Relaxed surfaces of Al2SiCdAs4 (I-4)

Miller indices refer to the conventional cell with roughly a = 5.7 Å, c = 11.3 Å. A slab's termination, or an adsorbate's site, needn't be the most stable one. Unless it was free, the lattice is the bulk crystal's, which may come from another functional.

A (102) slab (12 Al, 24 As, 6 Cd and 6 Si atoms), relaxed in r2SCAN+rVV10 with the first 16 atoms held:
48
Lattice="5.6928 0 0 0 16.1436 0 0 0 24.6732" pbc="T T F"
As 4.386 2.021 11.226
Si 0 0.042 11.293
Al 0 4.078 11.293
Al 0 8.114 11.293
As 4.153 10.064 11.255
Cd 0 12.15 11.293
As 4.249 14.303 11.264
As 4.29 6.067 11.429
As 1.54 8.085 13.244
Cd 2.846 2.07 13.311
As 1.403 4.224 13.282
Si 2.846 6.106 13.311
Al 2.846 10.142 13.311
Al 2.846 14.178 13.311
As 1.306 16.128 13.273
As 1.444 12.131 13.447
As 4.468 6.04 6.809
As 4.076 14.035 6.997
As 3.944 2.367 7.07
As 4.014 10.069 7.24
Cd 5.243 0.128 7.594
Al 5.354 8.101 7.716
Si 5.257 4.109 7.769
Al 5.28 12.129 7.797
Cd 3.007 6.085 9.095
Al 2.954 14.173 9.149
As 1.576 12.109 9.2
Al 2.835 2.024 9.259
As 1.355 4.05 9.263
As 1.454 8.194 9.292
Si 2.832 10.122 9.278
As 1.445 16.139 9.382
As 4.209 6.109 15.246
Al 5.682 4.149 15.318
As 4.302 10.231 15.282
As 4.373 14.13 15.288
Al 0.049 0.008 15.391
Si 0.008 12.161 15.372
As 4.373 2.064 15.461
Cd 0.207 8.146 15.565
Si 2.459 2.139 16.7
Al 2.477 6.153 16.909
Al 2.428 10.116 16.898
Cd 2.438 14.094 17.008
As 1.325 4.052 17.413
As 1.341 0.302 17.47
As 0.975 11.993 17.492
As 1.55 8.102 17.886

A (100) slab (8 Al, 16 As, 4 Cd and 4 Si atoms), relaxed in r2SCAN+rVV10:
32
Lattice="5.6928 0 0 0 11.4449 0 0 0 25.7247" pbc="T T F"
As 1.895 7.871 7.219
As 3.591 9.729 7.286
Al 5.632 8.771 8.522
Cd 0.806 1.809 8.626
Si 2.618 11.379 8.787
Al 2.524 6.348 9.009
As 1.376 4.34 9.924
As 4.213 1.328 9.954
As 4.584 7.065 9.973
As 1.205 10.081 10.143
Al 2.894 2.91 11.313
Si 0.062 5.655 11.442
Cd 2.876 8.531 11.386
Al 5.59 0.059 11.578
As 4.298 4.328 12.704
As 1.562 1.38 12.82
As 1.284 7.102 12.905
As 4.241 10.05 13.021
Al 2.95 5.782 14.146
Cd 5.663 2.808 14.339
Si 2.785 11.377 14.283
Al 5.645 8.633 14.412
As 1.641 4.359 15.581
As 3.955 1.342 15.752
As 4.327 7.05 15.771
As 1.47 10.063 15.8
Al 0.323 0.625 16.716
Si 0.228 5.657 16.938
Cd 2.04 7.531 17.099
Al 2.907 3.048 17.203
As 4.948 4.006 18.439
As 0.951 2.148 18.505

A (110) slab (6 Al, 12 As, 3 Cd and 3 Si atoms), relaxed in r2SCAN+rVV10 with the first 8 atoms held:
24
Lattice="6.9964 0 0 -2.3644 6.5848 0 0 0 24.6088" pbc="T T F"
As 2.326 5.663 11.215
Al 0 0 11.312
Si 2.316 3.292 11.312
As 0.089 2.482 11.41
Cd 3.498 0 13.325
As 3.48 2.592 13.257
Al -1.182 3.292 13.325
As -1.312 5.726 13.393
As 0.001 2.368 6.788
As 2.308 5.894 7.112
Si 6.718 0.301 7.783
Al 1.967 3.493 7.78
Cd -1.072 3.181 9.152
As -1.195 5.822 9.244
Al 1.152 6.564 9.236
As 3.416 2.428 9.397
As 0.04 2.368 15.224
Al 2.359 3.249 15.421
Si -2.34 6.579 15.377
As 2.425 5.744 15.459
Al 3.2 0.329 16.839
Cd 5.482 3.454 16.979
As -1.337 6.026 17.396
As 3.158 2.56 17.607

A (121) slab (10 Al, 20 As, 5 Cd and 5 Si atoms), relaxed in r2SCAN+rVV10 with the first 14 atoms held:
40
Lattice="6.9964 0 0 -0.0484 10.666 0 0 0 26.3855" pbc="T T F"
Cd 3.498 2.279 11.119
As 4.543 6.801 11.344
Si 2.316 6.087 11.74
As 3.468 10.57 12.16
Al 1.134 9.896 12.361
As 2.306 3.929 12.725
Al 0 3.038 12.983
As 1.263 7.617 13.217
Cd 5.814 6.847 13.604
As 6.908 0.703 13.829
Si 4.632 10.655 14.225
As 5.832 4.472 14.645
Al 3.498 3.798 14.847
As 4.622 8.497 15.21
As 5.595 2.209 7.347
As 4.862 4.603 7.603
As 3.934 9.068 8.038
Al 3.78 0.751 8.056
Al 2.7 4.419 8.669
As 2.004 2.153 8.802
Cd 1.566 8.627 8.866
Si 6.782 1.634 9.367
As 1.176 6.087 9.634
Al 5.792 5.277 9.8
As 6.86 10.053 10.2
Al 4.558 9.127 10.423
As 5.917 3.14 10.89
Al 2.298 7.571 15.435
As 3.549 1.502 15.646
Cd 1.007 1.002 16.235
As 2.155 5.226 16.318
Si 6.873 4.571 16.785
As 1.172 9.176 16.976
Al 5.904 8.289 17.41
Al 5.079 1.309 17.537
As 0.018 2.599 18.077
Cd 3.637 6.055 18.266
As 6.182 6.082 18.435
Si 2.97 8.614 18.361
As 4.737 9.97 18.925
